Relaxed structures: Fm-3m MgS(100) on Pca21 ZrO2(100)

2 cells of MgS(100) on 1 of ZrO2(100), with [010] along [010]; the film is strained by −1.8% and −2.2% in the plane and +1.5% along its normal. The learned potential PET-MAD placed the film on the substrate, for up to three pairs of terminations. DFT then relaxed up to 6 Å on each side of the interface, with the rest of the substrate held and the rest of the film rigid, and the same atoms of each slab alone.

The interface (14 Mg, 28 O, 14 S and 14 Zr atoms), relaxed in r2SCAN+rVV10:
70
Lattice="5.0641 0 0 0 5.0854 0 0 0 50.4" pbc="T T F"
O 0.026 3.837 7.44
O 2.509 1.144 7.623
Zr 1.216 2.555 8.39
Zr 3.831 5.036 8.546
O 2.74 3.485 9.245
O 0.097 1.267 9.501
O 0.111 3.8 10.038
O 2.765 0.863 10.368
Zr 3.851 2.543 10.987
Zr 1.19 5.065 11.274
O 2.205 3.311 11.87
O 4.886 1.264 12.288
O 4.88 3.803 12.61
O 2.175 0.709 13.08
Zr 1.179 2.551 13.617
Zr 3.885 0.008 13.941
O 2.889 3.252 14.477
O 0.195 1.272 15.004
O 0.195 3.814 15.189
O 2.889 0.709 15.716
Zr 3.885 2.551 16.253
Zr 1.179 0.008 16.577
O 2.175 3.252 17.113
O 4.869 1.272 17.64
O 4.869 3.814 17.825
O 2.175 0.709 18.352
Zr 1.179 2.551 18.888
Zr 3.885 0.008 19.213
O 2.889 3.252 19.749
O 0.19 1.261 20.23
O 0.177 3.81 20.536
O 2.868 0.759 20.961
Zr 3.87 2.529 21.552
Zr 1.204 0.012 21.846
O 2.272 3.383 22.455
O 4.961 1.292 22.805
O 4.963 3.835 23.303
O 2.333 0.913 23.561
Zr 1.228 2.505 24.247
Zr 3.838 0.01 24.475
O 2.75 3.488 25.142
O 0.204 1.106 25.313
S 2.849 0.888 27.123
S 0.289 3.518 27.077
Mg 2.823 3.418 27.155
Mg 0.332 0.965 27.268
Mg 0.314 3.474 29.747
S 0.327 0.929 29.804
Mg 2.861 0.898 29.758
S 2.847 3.444 29.769
Mg 0.321 0.916 32.4
S 2.853 0.916 32.4
S 0.321 3.458 32.4
Mg 2.853 3.458 32.4
S 0.321 0.916 35.028
Mg 2.853 0.916 35.028
Mg 0.321 3.458 35.028
S 2.853 3.458 35.028
Mg 0.321 0.916 37.656
S 2.853 0.916 37.656
S 0.321 3.458 37.656
Mg 2.853 3.458 37.656
S 0.32 0.913 40.25
S 2.852 3.456 40.25
Mg 2.852 0.914 40.338
Mg 0.32 3.457 40.338
Mg 0.319 0.914 42.781
Mg 2.851 3.456 42.781
S 2.853 0.912 42.975
S 0.32 3.455 42.975

The strained slab of Fm-3m MgS(100) alone (14 Mg and 14 S atoms), relaxed in r2SCAN+rVV10:
28
Lattice="5.0641 0 0 0 5.0854 0 0 0 30.24" pbc="T T F"
S 2.853 0.912 7.159
S 0.321 3.454 7.159
Mg 0.321 0.912 7.357
Mg 2.853 3.455 7.357
Mg 2.854 0.914 9.815
Mg 0.322 3.456 9.815
S 0.322 0.913 9.883
S 2.854 3.456 9.883
Mg 0.322 0.917 12.492
S 2.854 0.917 12.492
S 0.322 3.46 12.492
Mg 2.854 3.46 12.492
S 0.322 0.917 15.12
Mg 2.854 0.917 15.12
Mg 0.322 3.46 15.12
S 2.854 3.46 15.12
Mg 0.322 0.917 17.747
S 2.854 0.917 17.747
S 0.322 3.46 17.747
Mg 2.854 3.46 17.747
S 0.322 0.915 20.341
S 2.854 3.458 20.341
Mg 2.854 0.916 20.429
Mg 0.322 3.458 20.429
Mg 0.321 0.915 22.873
Mg 2.853 3.458 22.873
S 2.854 0.914 23.067
S 0.322 3.457 23.067
